Relaxed structures from a DFT study of interstitial F at the coincidence interface of RuAl(110) with Si-terminated 3C-SiC(111)

They can include metastable forms and reference structures, such as a clean host or a free molecule. Learned potentials proposed many of the starting structures, and made any amorphous part.

A slab (Al78C80FRu78Si80, net moment 12.1 μB), relaxed in r2SCAN with the first 66 atoms held:
317
Lattice="-8.9482 8.4365 0 -5.9655 -12.6547 0 0 0 33.66" pbc="T T F"
Si -3.815 -3.89 14.043
Si -0.074 -0.059 14.044
Si -10.504 2.497 14.022
Si -5.266 -9.76 14.102
Si -7.515 -7.658 14.121
Si -4.512 -6.818 14.068
Si -9.772 -5.571 14.098
Si -6.78 -4.674 14.054
Si -11.979 -3.455 14.092
Si -9.026 -2.583 14.074
Si -6.049 -1.75 14.074
Si -3.044 -0.958 14.117
Si -11.249 -0.465 14.066
Si -8.294 0.38 14.081
Si -5.274 1.254 14.079
Si -2.323 2.077 14.072
Si -7.533 3.328 14.097
Si -4.564 4.195 14.066
Si -9.776 5.386 14.07
Si -6.815 6.277 14.053
C -4.012 -8.504 14.644
C -8.513 -4.281 14.636
C -10.742 -2.168 14.622
C -6.299 4.602 14.642
C -7.003 -9.369 14.675
C -9.242 -7.257 14.709
C -3.278 -5.556 14.661
C -11.516 -5.171 14.701
C -5.529 -3.414 14.696
C -2.553 -2.675 14.686
C -7.768 -1.312 14.749
C -4.812 -0.457 14.726
C -10.011 0.809 14.672
C -7.011 1.589 14.706
C -4.04 2.533 14.726
C -9.258 3.713 14.658
C -8.579 6.693 14.696
C -6.235 -6.356 14.803
C -13.73 -3.068 14.751
C -1.851 0.372 14.762
Ru -6.372 -0.106 16.366
Ru -6.388 -4.475 16.504
Ru -9.369 -4.341 16.546
Ru -3.488 -0.151 16.487
Ru -0.463 -0.214 16.475
Ru -9.481 -8.559 16.567
Ru -6.478 -8.618 16.611
Ru -12.351 -4.352 16.628
Ru -3.326 -4.41 16.563
Ru -9.439 -0.077 16.608
Al -11.008 1.851 16.601
Al -7.975 -6.51 16.725
Al -10.937 -6.439 16.668
Al -4.968 -2.362 16.663
Al -13.923 -2.303 16.742
Al -2.024 -2.256 16.685
Al -10.909 -2.214 16.676
Al -7.884 -2.237 16.699
Ru -12.575 -0.149 16.739
Al -7.847 1.945 16.654
Al -4.851 2.02 16.721
Ru -6.439 4.141 16.685
Al -7.944 6.161 16.658
Al -7.885 -10.7 16.758
Al -4.991 -6.472 16.762
Ru -9.382 3.953 16.754
Si -5.339 -9.701 6.504
Si -7.564 -7.611 6.519
Si -4.592 -6.765 6.511
Si -9.779 -5.511 6.519
Si -6.809 -4.667 6.521
Si -3.834 -3.812 6.506
Si -9.024 -2.555 6.515
Si -6.063 -1.706 6.512
Si -3.094 -0.865 6.516
Si -11.295 -0.42 6.507
Si -0.131 -0.042 6.513
Si -8.303 0.4 6.506
Si -5.321 1.243 6.516
Si -2.343 2.082 6.516
Si -10.543 2.509 6.502
Si -7.564 3.346 6.509
Si -4.574 4.193 6.519
Si -9.809 5.456 6.514
Si -6.838 6.286 6.513
Si -12.04 -3.395 6.85
C -7.061 -9.308 7.13
C -4.079 -8.464 7.121
C -9.297 -7.197 7.139
C -6.317 -6.359 7.139
C -3.332 -5.513 7.109
C -11.534 -5.098 7.105
C -8.547 -4.247 7.134
C -5.566 -3.402 7.125
C -13.781 -2.98 7.093
C -2.586 -2.558 7.128
C -10.78 -2.133 7.096
C -7.798 -1.291 7.132
C -4.82 -0.448 7.136
C -1.841 0.392 7.14
C -10.038 0.814 7.123
C -7.056 1.657 7.126
C -4.071 2.503 7.135
C -9.296 3.766 7.12
C -6.311 4.609 7.123
C -8.556 6.716 7.133
Si -7.054 -9.307 9.033
Si -4.072 -8.467 9.028
Si -9.287 -7.205 9.039
Si -6.307 -6.364 9.038
Si -3.326 -5.52 9.012
Si -8.535 -4.254 9.041
Si -5.557 -3.409 9.026
Si -2.583 -2.567 9.027
Si -7.788 -1.298 9.032
Si -4.814 -0.454 9.035
Si -1.84 0.384 9.039
Si -10.035 0.813 9.023
Si -7.051 1.653 9.027
Si -4.067 2.498 9.037
Si -9.293 3.757 9.021
Si -6.312 4.599 9.026
Si -8.555 6.705 9.037
Si -11.528 -5.102 9.066
Si -13.776 -2.983 9.06
Si -10.773 -2.138 9.063
C -6.555 -11.005 9.649
C -11.028 -6.79 9.648
C -5.056 -5.104 9.639
C -13.27 -4.681 9.648
C -2.078 -4.262 9.636
C -12.514 -1.73 9.646
C -9.524 -0.883 9.639
C -11.771 1.224 9.634
C -8.784 2.065 9.642
C -5.801 2.912 9.646
C -8.043 5.013 9.647
C -8.781 -8.895 9.661
C -5.801 -8.06 9.658
C -8.041 -5.947 9.662
C -10.274 -3.838 9.66
C -7.288 -2.992 9.652
C -4.313 -2.146 9.654
C -1.337 -1.307 9.659
C -6.545 -0.036 9.657
C -3.565 0.803 9.664
Si -5.049 -5.112 11.534
Si -2.075 -4.269 11.533
Si -9.524 -0.885 11.546
Si -11.764 1.212 11.535
Si -8.776 2.057 11.541
Si -5.797 2.916 11.546
Si -8.044 5.001 11.55
Si -6.545 -11.003 11.556
Si -8.778 -8.89 11.566
Si -5.79 -8.066 11.565
Si -11.029 -6.794 11.555
Si -8.032 -5.955 11.564
Si -13.264 -4.684 11.553
Si -10.27 -3.843 11.575
Si -7.284 -2.996 11.551
Si -4.31 -2.156 11.552
Si -12.502 -1.734 11.561
Si -1.335 -1.32 11.559
Si -6.543 -0.034 11.559
Si -3.561 0.801 11.565
C -3.81 -3.849 12.146
C -11.251 -0.473 12.144
C -10.515 2.471 12.134
C -5.283 -9.77 12.176
C -7.514 -7.635 12.196
C -4.548 -6.798 12.164
C -9.774 -5.544 12.182
C -6.776 -4.695 12.16
C -12.014 -3.436 12.172
C -9.008 -2.576 12.166
C -6.039 -1.73 12.176
C -3.068 -0.897 12.201
C -0.092 -0.046 12.161
C -8.276 0.367 12.167
C -5.286 1.23 12.178
C -2.311 2.06 12.176
C -7.527 3.307 12.17
C -4.55 4.177 12.154
C -9.775 5.423 12.16
C -6.809 6.278 12.155
Ru -6.448 -10.723 18.744
Al -7.956 -8.584 18.706
Ru -12.399 -6.478 18.74
Ru -3.459 -6.506 18.739
Ru -9.441 -6.446 18.728
Al -13.894 -4.378 18.741
Al -7.914 -4.36 18.678
Al -4.936 -4.379 18.679
Ru -9.409 -2.261 18.695
Ru -6.423 -2.257 18.67
Ru -12.41 -2.236 18.725
Ru -3.475 -2.239 18.697
Al -10.871 -0.156 18.748
Al -4.962 -0.154 18.697
Al -1.946 -0.174 18.728
Al -7.916 -0.147 18.707
Ru -3.437 1.926 18.741
Ru -9.437 1.998 18.666
Ru -6.419 1.952 18.695
Al -4.901 4.068 18.748
Ru -9.423 6.148 18.678
Al -5.022 -8.595 18.826
Ru -6.464 -6.478 18.765
Al -10.94 -4.346 18.76
Al -10.988 4.077 18.791
Al -7.886 4.072 18.831
Ru -9.41 -8.592 20.838
Al -10.913 -6.475 20.85
Ru -9.416 -4.359 20.835
Ru -6.441 -4.362 20.812
Ru -3.485 -4.371 20.841
Al -13.902 -2.261 20.847
Al -10.908 -2.254 20.828
Al -7.925 -2.254 20.812
Al -4.955 -2.256 20.823
Al -1.972 -2.267 20.819
Ru -3.462 -0.161 20.838
Ru -0.472 -0.165 20.832
Ru -9.411 -0.141 20.833
Ru -6.439 -0.149 20.818
Al -10.906 1.96 20.828
Al -7.936 1.962 20.813
Al -4.942 1.952 20.84
Ru -9.433 4.065 20.849
Al -7.93 6.164 20.834
Al -7.931 -10.717 20.862
Ru -6.473 -8.597 20.873
Al -7.949 -6.47 20.852
Al -4.957 -6.487 20.853
Ru -12.412 -4.373 20.853
Ru -12.402 -0.148 20.858
Ru -6.416 4.059 20.859
Al -10.903 -4.368 22.945
Al -7.929 -4.367 22.939
Al -4.963 -4.373 22.942
Ru -9.419 -2.251 22.942
Ru -6.441 -2.258 22.94
Ru -3.461 -2.262 22.948
Al -1.97 -0.154 22.947
Ru -9.422 1.951 22.946
Ru -6.438 1.958 22.947
Al -10.92 4.063 22.943
Al -7.936 4.066 22.944
Ru -9.431 6.172 22.949
Ru -6.438 -10.701 22.968
Al -7.942 -8.594 22.975
Al -4.946 -8.589 22.963
Ru -12.407 -6.479 22.96
Ru -9.422 -6.476 22.964
Ru -6.447 -6.483 22.961
Ru -3.458 -6.48 22.95
Al -13.906 -4.375 22.951
Ru -12.407 -2.263 22.951
Al -10.91 -0.152 22.955
Al -4.959 -0.153 22.951
Al -7.926 -0.148 22.95
Ru -3.462 1.952 22.963
Al -4.935 4.068 22.955
Ru -12.407 -4.377 25.036
Ru -9.415 -4.366 25.05
Ru -6.438 -4.376 25.039
Ru -3.466 -4.363 25.034
Al -10.918 -2.267 25.032
Al -7.919 -2.263 25.029
Al -4.961 -2.257 25.049
Ru -3.467 -0.153 25.048
Ru -0.48 -0.152 25.046
Al -10.924 1.964 25.034
Al -7.926 1.965 25.035
Ru -9.429 4.066 25.046
Ru -6.44 4.074 25.037
Al -7.934 -10.698 25.07
Ru -9.426 -8.592 25.059
Ru -6.434 -8.592 25.059
Al -10.905 -6.479 25.066
Al -7.933 -6.485 25.07
Al -4.943 -6.484 25.054
Al -13.892 -2.263 25.067
Al -1.971 -2.256 25.058
Ru -12.397 -0.154 25.065
Ru -9.423 -0.151 25.094
Ru -6.45 -0.149 25.061
Al -4.956 1.956 25.064
Al -7.945 6.176 25.058
Al -7.93 -8.596 27.145
Ru -3.439 -6.491 27.141
Al -13.896 -4.366 27.127
Al -10.929 -4.413 27.121
Al -7.898 -4.42 27.129
Al -4.949 -4.372 27.122
Ru -9.415 -2.375 27.094
Ru -12.372 -2.265 27.146
Ru -6.463 -2.255 27.144
Ru -3.484 -2.241 27.148
Al -4.968 -0.139 27.147
Al -1.972 -0.145 27.135
Ru -6.472 1.952 27.145
Ru -9.431 2.06 27.096
Al -10.947 4.107 27.117
Al -7.925 4.098 27.115
Al -4.957 4.059 27.135
Ru -6.435 -10.699 27.16
Al -4.929 -8.607 27.153
Ru -12.413 -6.483 27.151
Ru -9.421 -6.493 27.167
Ru -6.414 -6.502 27.156
Al -10.886 -0.16 27.189
Al -7.961 -0.155 27.188
Ru -3.464 1.957 27.16
Ru -9.432 6.187 27.157
F -9.429 -0.11 28.495

A slab (Al78C80FRu78Si80, net moment 13.7 μB), relaxed in r2SCAN with the first 66 atoms held:
317
Lattice="-8.9482 8.4365 0 -5.9655 -12.6547 0 0 0 33.66" pbc="T T F"
Si -3.815 -3.89 14.043
Si -0.074 -0.059 14.044
Si -10.504 2.497 14.022
Si -5.266 -9.76 14.102
Si -7.515 -7.658 14.121
Si -4.512 -6.818 14.068
Si -9.772 -5.571 14.098
Si -6.78 -4.674 14.054
Si -11.979 -3.455 14.092
Si -9.026 -2.583 14.074
Si -6.049 -1.75 14.074
Si -3.044 -0.958 14.117
Si -11.249 -0.465 14.066
Si -8.294 0.38 14.081
Si -5.274 1.254 14.079
Si -2.323 2.077 14.072
Si -7.533 3.328 14.097
Si -4.564 4.195 14.066
Si -9.776 5.386 14.07
Si -6.815 6.277 14.053
C -4.012 -8.504 14.644
C -8.513 -4.281 14.636
C -10.742 -2.168 14.622
C -6.299 4.602 14.642
C -7.003 -9.369 14.675
C -9.242 -7.257 14.709
C -3.278 -5.556 14.661
C -11.516 -5.171 14.701
C -5.529 -3.414 14.696
C -2.553 -2.675 14.686
C -7.768 -1.312 14.749
C -4.812 -0.457 14.726
C -10.011 0.809 14.672
C -7.011 1.589 14.706
C -4.04 2.533 14.726
C -9.258 3.713 14.658
C -8.579 6.693 14.696
C -6.235 -6.356 14.803
C -13.73 -3.068 14.751
C -1.851 0.372 14.762
Ru -6.372 -0.106 16.366
Ru -6.388 -4.475 16.504
Ru -9.369 -4.341 16.546
Ru -3.488 -0.151 16.487
Ru -0.463 -0.214 16.475
Ru -9.481 -8.559 16.567
Ru -6.478 -8.618 16.611
Ru -12.351 -4.352 16.628
Ru -3.326 -4.41 16.563
Ru -9.439 -0.077 16.608
Al -11.008 1.851 16.601
Al -7.975 -6.51 16.725
Al -10.937 -6.439 16.668
Al -4.968 -2.362 16.663
Al -13.923 -2.303 16.742
Al -2.024 -2.256 16.685
Al -10.909 -2.214 16.676
Al -7.884 -2.237 16.699
Ru -12.575 -0.149 16.739
Al -7.847 1.945 16.654
Al -4.851 2.02 16.721
Ru -6.439 4.141 16.685
Al -7.944 6.161 16.658
Al -7.885 -10.7 16.758
Al -4.991 -6.472 16.762
Ru -9.382 3.953 16.754
Si -5.329 -9.727 6.525
Si -7.567 -7.613 6.531
Si -4.59 -6.774 6.523
Si -9.805 -5.502 6.536
Si -6.819 -4.665 6.534
Si -3.835 -3.814 6.518
Si -12.039 -3.397 6.529
Si -9.053 -2.554 6.532
Si -6.068 -1.707 6.526
Si -3.09 -0.864 6.527
Si -11.292 -0.449 6.527
Si -0.108 -0.024 6.531
Si -8.305 0.398 6.523
Si -5.321 1.245 6.531
Si -2.342 2.084 6.532
Si -10.544 2.507 6.516
Si -7.562 3.352 6.523
Si -4.576 4.197 6.533
Si -9.803 5.463 6.524
Si -6.82 6.309 6.532
C -7.06 -9.307 7.134
C -4.078 -8.467 7.127
C -9.298 -7.195 7.142
C -6.317 -6.358 7.141
C -3.332 -5.514 7.114
C -11.537 -5.088 7.141
C -8.551 -4.247 7.141
C -5.567 -3.403 7.13
C -13.773 -2.982 7.132
C -2.586 -2.558 7.132
C -10.787 -2.14 7.135
C -7.801 -1.294 7.134
C -4.821 -0.449 7.138
C -1.84 0.392 7.141
C -10.04 0.814 7.124
C -7.056 1.658 7.13
C -4.072 2.503 7.142
C -9.296 3.767 7.124
C -6.312 4.612 7.129
C -8.553 6.718 7.139
Si -7.053 -9.312 9.038
Si -4.071 -8.475 9.031
Si -9.292 -7.203 9.043
Si -6.309 -6.366 9.041
Si -3.326 -5.522 9.018
Si -11.531 -5.093 9.043
Si -8.544 -4.253 9.044
Si -5.56 -3.409 9.031
Si -13.767 -2.985 9.036
Si -2.582 -2.566 9.032
Si -10.78 -2.145 9.039
Si -7.794 -1.298 9.037
Si -4.815 -0.453 9.04
Si -1.835 0.388 9.043
Si -10.035 0.807 9.028
Si -7.051 1.655 9.033
Si -4.066 2.499 9.045
Si -9.291 3.758 9.026
Si -6.308 4.606 9.032
Si -8.549 6.711 9.04
C -5.057 -5.105 9.643
C -2.078 -4.262 9.64
C -9.527 -0.885 9.647
C -11.771 1.223 9.639
C -8.784 2.065 9.646
C -6.552 -11.006 9.657
C -8.781 -8.894 9.667
C -5.802 -8.06 9.663
C -11.029 -6.785 9.657
C -8.042 -5.947 9.667
C -13.269 -4.679 9.655
C -10.277 -3.837 9.668
C -7.289 -2.992 9.657
C -4.313 -2.146 9.658
C -12.514 -1.732 9.653
C -1.337 -1.307 9.664
C -6.545 -0.037 9.661
C -3.565 0.802 9.669
C -5.802 2.913 9.652
C -8.043 5.014 9.653
Si -5.049 -5.113 11.535
Si -13.263 -4.682 11.547
Si -2.075 -4.268 11.534
Si -9.525 -0.886 11.544
Si -11.764 1.21 11.535
Si -8.776 2.057 11.543
Si -5.797 2.917 11.549
Si -6.545 -11.003 11.553
Si -8.778 -8.89 11.568
Si -5.791 -8.068 11.566
Si -11.029 -6.792 11.553
Si -8.034 -5.955 11.564
Si -10.273 -3.842 11.57
Si -7.286 -2.995 11.552
Si -4.311 -2.156 11.554
Si -12.502 -1.737 11.555
Si -1.334 -1.319 11.56
Si -6.544 -0.034 11.561
Si -3.561 0.801 11.566
Si -8.043 5.003 11.551
C -3.81 -3.85 12.15
C -10.515 2.471 12.138
C -5.283 -9.77 12.183
C -7.514 -7.634 12.202
C -4.548 -6.798 12.168
C -9.774 -5.542 12.188
C -6.776 -4.695 12.164
C -12.015 -3.436 12.18
C -9.008 -2.576 12.172
C -6.04 -1.73 12.18
C -3.069 -0.898 12.206
C -11.252 -0.473 12.15
C -0.093 -0.045 12.167
C -8.276 0.367 12.173
C -5.287 1.23 12.183
C -2.312 2.06 12.181
C -7.527 3.308 12.175
C -4.55 4.178 12.161
C -9.775 5.423 12.164
C -6.809 6.279 12.161
Ru -6.446 -10.723 18.744
Al -7.958 -8.584 18.704
Ru -12.399 -6.477 18.739
Ru -3.459 -6.506 18.74
Ru -9.44 -6.443 18.727
Al -13.892 -4.377 18.745
Al -7.915 -4.359 18.68
Al -4.938 -4.379 18.68
Ru -9.409 -2.263 18.697
Ru -6.423 -2.258 18.671
Ru -12.409 -2.236 18.726
Ru -3.474 -2.238 18.698
Al -10.87 -0.156 18.745
Al -4.963 -0.154 18.695
Al -1.941 -0.173 18.73
Al -7.915 -0.147 18.703
Ru -3.437 1.926 18.741
Ru -9.437 1.999 18.666
Ru -6.419 1.952 18.694
Al -4.9 4.069 18.747
Ru -9.422 6.148 18.677
Al -5.021 -8.595 18.825
Ru -6.464 -6.477 18.767
Al -10.941 -4.346 18.764
Al -10.989 4.078 18.79
Al -7.885 4.072 18.831
Ru -9.411 -8.591 20.838
Al -10.912 -6.474 20.846
Ru -9.417 -4.358 20.843
Ru -6.444 -4.362 20.817
Ru -3.486 -4.37 20.84
Al -13.897 -2.26 20.848
Al -10.907 -2.254 20.831
Al -7.926 -2.254 20.819
Al -4.957 -2.257 20.825
Al -1.968 -2.267 20.822
Ru -6.44 -0.151 20.811
Ru -3.459 -0.164 20.831
Ru -0.467 -0.167 20.838
Ru -9.411 -0.141 20.826
Al -10.908 1.961 20.831
Al -7.937 1.963 20.813
Al -4.944 1.95 20.839
Ru -9.432 4.066 20.848
Al -7.929 6.164 20.833
Al -7.929 -10.717 20.855
Ru -6.474 -8.595 20.866
Al -7.952 -6.47 20.853
Al -4.955 -6.486 20.855
Ru -12.409 -4.373 20.86
Ru -12.401 -0.147 20.854
Ru -6.416 4.059 20.857
Al -4.952 -8.59 22.945
Al -4.964 -4.372 22.947
Ru -6.442 -2.26 22.946
Ru -3.461 -2.266 22.946
Al -10.91 -0.15 22.942
Al -7.93 -0.151 22.934
Al -4.948 -0.155 22.936
Al -1.967 -0.159 22.942
Ru -6.441 1.954 22.948
Al -10.923 4.065 22.943
Al -7.928 4.065 22.942
Ru -6.44 -10.705 22.958
Al -7.944 -8.591 22.964
Ru -12.404 -6.476 22.957
Ru -9.429 -6.471 22.961
Ru -6.449 -6.478 22.958
Ru -3.457 -6.477 22.959
Al -13.891 -4.373 22.97
Al -10.909 -4.367 22.971
Al -7.939 -4.366 22.959
Ru -12.4 -2.263 22.956
Ru -9.423 -2.259 22.952
Ru -9.422 1.96 22.952
Ru -3.459 1.951 22.954
Al -4.937 4.065 22.953
Ru -9.423 6.171 22.951
Ru -6.439 -8.588 25.042
Ru -6.447 -4.366 25.047
Ru -3.463 -4.367 25.04
Al -13.899 -2.268 25.042
Al -7.931 -2.26 25.046
Ru -6.436 -0.152 25.032
Ru -3.453 -0.156 25.041
Ru -0.474 -0.16 25.046
Ru -12.414 -0.142 25.04
Ru -9.423 -0.145 25.033
Ru -9.427 4.066 25.038
Ru -6.441 4.061 25.041
Al -7.927 -10.702 25.053
Ru -9.419 -8.592 25.052
Al -10.915 -6.492 25.058
Al -7.944 -6.479 25.055
Al -4.96 -6.471 25.058
Ru -12.39 -4.379 25.102
Ru -9.439 -4.375 25.101
Al -4.95 -2.261 25.055
Al -1.969 -2.264 25.051
Al -10.916 -2.247 25.061
Al -4.944 1.949 25.054
Al -10.918 1.961 25.063
Al -7.93 1.957 25.056
Al -7.92 6.168 25.056
Ru -6.428 -10.695 27.148
Al -7.93 -8.603 27.126
Al -4.987 -8.534 27.131
Ru -6.478 -6.458 27.15
Al -13.904 -4.373 27.128
Al -4.962 -4.362 27.137
Al -7.936 -4.338 27.132
Ru -12.462 -2.185 27.142
Ru -9.389 -2.18 27.147
Ru -6.443 -2.248 27.147
Al -4.941 -0.16 27.128
Al -1.947 -0.171 27.136
Al -10.926 -0.122 27.133
Al -7.91 -0.116 27.12
Ru -9.426 1.961 27.15
Al -7.926 4.045 27.119
Al -4.935 3.986 27.108
Al -10.917 4.061 27.123
Ru -9.41 6.161 27.141
Ru -12.386 -6.563 27.164
Ru -9.434 -6.55 27.169
Ru -3.477 -6.466 27.153
Al -10.92 -4.174 27.204
Ru -3.448 -2.268 27.151
Ru -6.433 1.942 27.152
Ru -3.432 1.925 27.153
F -10.928 -5.271 28.591
